Relaxed structures: Fm-3m Al(110) on Cm AlGa3N4(010) [wurtzite (11-20)]

10 cells of Al(110) on 2 of AlGa3N4(010), with [1-10] along [001]; the film is strained by +3.3% and −2.7% in the plane and −0.3% along its normal. The learned potential PET-MAD placed the film on the substrate, for up to three pairs of terminations. DFT then relaxed up to 6 Å on each side of the interface, with the rest of the substrate held and the rest of the film rigid, and the same atoms of each slab alone.

The interface (Al114Ga72N96), relaxed in r2SCAN+rVV10:
282
Lattice="5.4754 0 0 0.0019 20.5485 0 0 0 44.8" pbc="T T F"
N 0.877 0.645 7.045
N 0.878 10.92 7.045
N 0.904 5.853 7.088
N 2.712 8.364 7.101
N 0.905 16.127 7.088
N 2.713 18.639 7.101
N 2.756 3.216 7.153
N 2.757 13.491 7.153
Ga 1.083 2.449 7.31
Ga 2.538 5.029 7.295
Al 1.093 7.612 7.329
Ga 2.558 10.172 7.298
Ga 1.083 12.723 7.31
Ga 2.539 15.303 7.295
Al 1.094 17.886 7.329
Ga 2.558 20.446 7.298
Ga 5.45 0.002 8.614
Al 3.665 2.589 8.646
Ga 5.462 5.155 8.614
Ga 3.67 7.72 8.625
Ga 5.451 10.276 8.614
Al 3.666 12.863 8.646
Ga 5.463 15.429 8.614
Ga 3.671 17.995 8.625
N 3.646 0.691 8.654
N 5.436 3.203 8.664
N 3.65 5.781 8.656
N 0.036 8.324 8.679
N 3.647 10.965 8.654
N 5.436 13.478 8.664
N 3.65 16.055 8.656
N 0.037 18.598 8.679
N 0.9 0.633 10.234
N 0.909 5.814 10.239
N 2.714 8.336 10.247
N 0.901 10.908 10.234
N 0.91 16.088 10.239
N 2.715 18.61 10.247
Ga 2.737 0.014 10.271
Ga 0.919 2.582 10.272
N 2.783 3.173 10.253
Ga 2.731 5.136 10.265
Al 0.922 7.716 10.271
Ga 2.739 10.288 10.271
Ga 0.92 12.856 10.272
N 2.785 13.447 10.253
Ga 2.732 15.41 10.265
Al 0.923 17.991 10.271
Ga 0 -0.001 11.828
N 3.658 0.689 11.828
Al 3.653 2.587 11.828
N 5.441 3.205 11.828
Ga 0.01 5.158 11.828
N 3.652 5.774 11.828
Ga 3.652 7.718 11.828
N 0.042 8.312 11.828
Ga 0.001 10.273 11.828
N 3.659 10.964 11.828
Al 3.654 12.861 11.828
N 5.442 13.48 11.828
Ga 0.011 15.432 11.828
N 3.653 16.049 11.828
Ga 3.653 17.992 11.828
N 0.042 18.586 11.828
Ga 2.747 0.021 13.409
N 0.914 0.637 13.409
Ga 0.914 2.581 13.409
N 2.779 3.175 13.409
Ga 2.738 5.136 13.409
N 0.921 5.827 13.409
Al 0.916 7.724 13.409
N 2.704 8.342 13.409
Ga 2.748 10.295 13.409
N 0.915 10.912 13.409
Ga 0.915 12.855 13.409
N 2.78 13.449 13.409
Ga 2.739 15.41 13.409
N 0.922 16.101 13.409
Al 0.917 17.998 13.409
N 2.704 18.617 13.409
Ga 0 -0.001 14.989
N 3.658 0.689 14.989
Al 3.653 2.587 14.989
N 5.441 3.205 14.989
Ga 0.01 5.158 14.989
N 3.652 5.774 14.989
Ga 3.652 7.718 14.989
N 0.042 8.312 14.989
Ga 0.001 10.273 14.989
N 3.659 10.964 14.989
Al 3.654 12.861 14.989
N 5.442 13.48 14.989
Ga 0.011 15.432 14.989
N 3.653 16.049 14.989
Ga 3.653 17.992 14.989
N 0.042 18.586 14.989
Ga 2.747 0.021 16.57
N 0.914 0.637 16.57
Ga 0.914 2.581 16.57
N 2.779 3.175 16.57
Ga 2.738 5.136 16.57
N 0.921 5.827 16.57
Al 0.916 7.724 16.57
N 2.704 8.342 16.57
Ga 2.748 10.295 16.57
N 0.915 10.912 16.57
Ga 0.915 12.855 16.57
N 2.78 13.449 16.57
Ga 2.739 15.41 16.57
N 0.922 16.101 16.57
Al 0.917 17.998 16.57
N 2.704 18.617 16.57
Ga 0 -0.001 18.151
N 3.658 0.689 18.151
Al 3.653 2.587 18.151
N 5.441 3.205 18.151
Ga 0.01 5.158 18.151
N 3.652 5.774 18.151
Ga 3.652 7.718 18.151
N 0.042 8.312 18.151
Ga 0.001 10.273 18.151
N 3.659 10.964 18.151
Al 3.654 12.861 18.151
N 5.442 13.48 18.151
Ga 0.011 15.432 18.151
N 3.653 16.049 18.151
Ga 3.653 17.992 18.151
N 0.042 18.586 18.151
Ga 2.747 0.019 19.726
N 0.917 0.638 19.725
Ga 0.913 2.579 19.727
N 2.771 3.182 19.722
Ga 2.737 5.14 19.734
N 0.922 5.822 19.727
Al 0.919 7.721 19.716
N 2.705 8.345 19.728
Ga 2.754 10.295 19.744
N 0.92 10.913 19.731
Ga 0.918 12.854 19.724
N 2.777 13.448 19.726
Ga 2.744 15.409 19.73
N 0.929 16.094 19.725
Al 0.929 17.995 19.722
N 2.717 18.617 19.73
Ga 0.006 -0.001 21.313
N 3.665 0.689 21.297
Al 3.65 2.587 21.291
N 5.434 3.206 21.3
Ga 0.008 5.151 21.311
N 3.655 5.784 21.313
Ga 3.649 7.726 21.315
N 0.029 8.319 21.271
Ga 0.012 10.272 21.313
N 3.669 10.952 21.34
Al 3.659 12.851 21.298
N 5.442 13.479 21.297
Ga 0.021 15.431 21.313
N 3.668 16.051 21.301
Ga 3.683 17.993 21.304
N 0.061 18.591 21.291
Al 0.892 7.703 22.826
Ga 2.758 0.023 22.872
N 0.92 0.653 22.877
Ga 0.896 2.59 22.886
N 2.76 3.197 22.858
Ga 2.75 5.151 22.896
N 0.923 5.813 22.876
N 2.676 8.351 22.886
N 0.946 10.928 22.885
Ga 0.904 12.868 22.876
N 2.771 13.451 22.862
Ga 2.763 15.413 22.878
N 0.944 16.1 22.874
Al 0.956 17.998 22.862
N 2.739 18.625 22.882
Ga 2.772 10.296 22.954
N 5.422 8.304 24.34
Al 3.645 2.599 24.409
Al 3.643 12.871 24.443
N 5.406 13.499 24.447
N 0.074 18.61 24.381
N 3.674 0.713 24.461
N 5.407 3.22 24.477
N 3.665 5.759 24.519
Ga 3.544 7.735 24.543
Ga 0.085 10.277 24.474
N 3.716 10.977 24.541
N 3.675 16.043 24.482
Ga 3.692 18.018 24.47
Ga 0.061 0.05 24.563
Ga 0.066 5.214 24.575
Ga 0.092 15.502 24.566
Al 2.34 0.539 25.804
Al 0.977 7.799 25.818
Al 2.429 5.535 25.929
Al 1.113 13.275 25.892
Al 2.466 15.643 25.866
Al 1.093 2.959 25.967
Al 0.658 18.356 26.167
Al 3.614 10.583 26.411
Al 1 10.539 26.827
Al 3.327 18.655 26.899
Al 5.358 0.101 27.866
Al 2.596 8.413 27.883
Al 5.367 4.211 28.04
Al 5.154 16.609 28.01
Al 2.663 4.196 28.104
Al 5.253 8.422 28.086
Al 2.513 12.463 28.086
Al 5.173 12.511 28.078
Al 2.417 16.559 28.243
Al 2.622 0.23 28.306
Al 1.238 6.324 29.294
Al 3.963 6.332 29.332
Al 1.228 2.226 29.436
Al 4.012 2.211 29.416
Al 1.118 14.505 29.372
Al 3.877 14.55 29.414
Al 1.139 18.663 29.38
Al 1.152 10.427 29.493
Al 3.881 10.418 29.461
Al 3.895 18.634 29.514
Al 5.298 0.158 30.817
Al 2.55 8.344 30.808
Al 2.593 4.296 30.864
Al 5.335 4.289 30.85
Al 5.299 8.347 30.865
Al 2.533 12.482 30.877
Al 5.278 12.482 30.864
Al 2.544 16.582 30.922
Al 5.282 16.576 30.858
Al 2.561 0.149 30.958
Al 1.194 2.205 32.261
Al 3.932 2.205 32.261
Al 1.194 6.315 32.261
Al 3.932 6.315 32.261
Al 1.195 10.425 32.261
Al 3.933 10.425 32.261
Al 1.195 14.535 32.261
Al 3.933 14.535 32.261
Al 1.196 18.644 32.261
Al 3.933 18.644 32.261
Al 2.562 0.15 33.7
Al 5.3 0.15 33.7
Al 2.562 4.259 33.7
Al 5.3 4.259 33.7
Al 2.563 8.369 33.7
Al 5.3 8.369 33.7
Al 2.563 12.479 33.7
Al 5.301 12.479 33.7
Al 2.563 16.588 33.7
Al 5.301 16.588 33.7
Al 1.194 2.205 35.056
Al 3.932 2.205 35.056
Al 1.194 6.315 35.056
Al 3.932 6.315 35.056
Al 1.195 10.425 35.056
Al 3.932 10.425 35.056
Al 1.195 14.534 35.056
Al 3.933 14.534 35.056
Al 1.195 18.644 35.056
Al 3.933 18.644 35.056
Al 2.559 0.151 36.526
Al 5.297 0.151 36.526
Al 2.559 4.26 36.526
Al 5.297 4.26 36.526
Al 2.56 8.37 36.526
Al 5.298 8.37 36.526
Al 2.56 12.48 36.526
Al 5.298 12.48 36.526
Al 2.561 16.589 36.526
Al 5.298 16.589 36.526
Al 1.189 2.203 37.825
Al 3.927 2.203 37.825
Al 1.189 6.313 37.825
Al 3.927 6.313 37.825
Al 1.19 10.422 37.825
Al 3.928 10.422 37.825
Al 1.19 14.532 37.825
Al 3.928 14.532 37.825
Al 1.191 18.642 37.825
Al 3.928 18.642 37.825

The strained slab of Fm-3m Al(110) alone (Al90), relaxed in r2SCAN+rVV10:
90
Lattice="5.4754 0 0 0.0019 20.5485 0 0 0 25.6" pbc="T T F"
Al 1.23 2.212 7.188
Al 3.968 2.212 7.188
Al 1.231 6.322 7.188
Al 3.968 6.322 7.188
Al 1.231 10.431 7.188
Al 3.969 10.431 7.188
Al 1.232 14.541 7.188
Al 3.969 14.541 7.188
Al 1.232 18.651 7.188
Al 3.97 18.651 7.188
Al 2.599 0.158 8.511
Al 5.337 0.158 8.511
Al 2.6 4.267 8.51
Al 5.338 4.267 8.511
Al 2.6 8.377 8.51
Al 5.338 8.377 8.51
Al 2.601 12.487 8.51
Al 5.338 12.487 8.51
Al 2.601 16.596 8.511
Al 5.339 16.596 8.51
Al 1.232 2.213 9.963
Al 3.969 2.213 9.964
Al 1.232 6.322 9.963
Al 3.97 6.322 9.963
Al 1.232 10.432 9.963
Al 3.97 10.432 9.963
Al 1.232 14.542 9.963
Al 3.97 14.542 9.963
Al 1.233 18.651 9.963
Al 3.97 18.651 9.963
Al 2.601 0.158 11.335
Al 5.338 0.158 11.335
Al 2.601 4.268 11.335
Al 5.339 4.268 11.335
Al 2.601 8.377 11.335
Al 5.339 8.377 11.335
Al 2.602 12.487 11.335
Al 5.34 12.487 11.335
Al 2.602 16.597 11.335
Al 5.34 16.597 11.335
Al 1.233 2.213 12.793
Al 3.97 2.213 12.793
Al 1.233 6.323 12.793
Al 3.971 6.323 12.793
Al 1.234 10.433 12.793
Al 3.971 10.433 12.793
Al 1.234 14.542 12.793
Al 3.972 14.542 12.793
Al 1.234 18.652 12.793
Al 3.972 18.652 12.793
Al 2.601 0.157 14.232
Al 5.338 0.157 14.232
Al 2.601 4.267 14.232
Al 5.339 4.267 14.232
Al 2.601 8.377 14.232
Al 5.339 8.377 14.232
Al 2.602 12.486 14.232
Al 5.34 12.486 14.232
Al 2.602 16.596 14.232
Al 5.34 16.596 14.232
Al 1.233 2.213 15.588
Al 3.97 2.213 15.588
Al 1.233 6.323 15.588
Al 3.971 6.323 15.588
Al 1.234 10.432 15.588
Al 3.971 10.432 15.588
Al 1.234 14.542 15.588
Al 3.972 14.542 15.588
Al 1.234 18.652 15.588
Al 3.972 18.652 15.588
Al 2.598 0.158 17.057
Al 5.335 0.158 17.057
Al 2.598 4.268 17.057
Al 5.336 4.268 17.057
Al 2.599 8.378 17.057
Al 5.336 8.378 17.057
Al 2.599 12.487 17.057
Al 5.337 12.487 17.057
Al 2.599 16.597 17.057
Al 5.337 16.597 17.057
Al 1.228 2.211 18.357
Al 3.965 2.211 18.357
Al 1.228 6.321 18.357
Al 3.966 6.321 18.357
Al 1.229 10.43 18.357
Al 3.966 10.43 18.357
Al 1.229 14.54 18.357
Al 3.967 14.54 18.357
Al 1.229 18.65 18.357
Al 3.967 18.65 18.357
